Crystal record: K5Ca2P3 (I4/mmm)

The formula and the starting structure were drawn at random, so another structure may well be more stable.

Method
Structure relaxed by PBE in the program VASP. Also run on that structure: the hybrid HSE03 (VASP). Relaxed separately: the machine-learned potential MACE-MPA-0+D3(BJ) and r2SCAN (VASP).

Computing times, on virtual CPUs of a shared server
Method | k-points | One run
PBE (VASP) | 5×5×5 | 2.8 min on 1 CPU
r2SCAN (VASP) | 5×5×5 | 5.1 min on 2 CPUs
HSE03 (VASP) | 3×3×3 | 4.3 min on 6 CPUs
MACE-MPA-0+D3(BJ) | n/a | under 1 s on 1 CPU
One run is the wall time to compute the 10-atom cell from scratch, at fixed geometry with those k-points, plus any analysis of its bands, orbitals and charges, which differs between methods.

The formation energy's elemental references include orthorhombic P.

Structure
data_K5Ca2P3
_symmetry_space_group_name_H-M 'I4/mmm'
_symmetry_Int_Tables_number 139
_cell_length_a 5.163
_cell_length_b 5.163
_cell_length_c 23.925
_cell_angle_alpha 90
_cell_angle_beta 90
_cell_angle_gamma 90
loop_
_atom_site_label
_atom_site_fract_x
_atom_site_fract_y
_atom_site_fract_z
P1 0 0 0
P2 0 0 0.3094
K1 0 0.5 0.0977
K2 0 0 0.5
Ca1 0 0.5 0.25

Properties
Property | Method and value
Band gap (eV) | PBE gives 0.50, HSE03 gives 0.91, r2SCAN gives 0.95
Formation energy (eV/atom) | PBE gives −0.524, MACE-MPA-0+D3(BJ) gives −0.565
Volume per atom (Å³) | PBE gives 31.89, MACE-MPA-0+D3(BJ) gives 29.12, r2SCAN gives 31.18
Bulk modulus (GPa) | PBE gives 22, MACE-MPA-0+D3(BJ) gives 27, r2SCAN gives 25
Harmonic-mean electron mass (m_e) | PBE gives 0.200
Harmonic-mean hole mass (m_e) | PBE gives 0.65

In PBE the gap is direct; the valence edge is mainly P p; the conduction edge is mainly P s and K s.

Stability
At 0 K, PBE finds no imaginary vibration at the zone centre.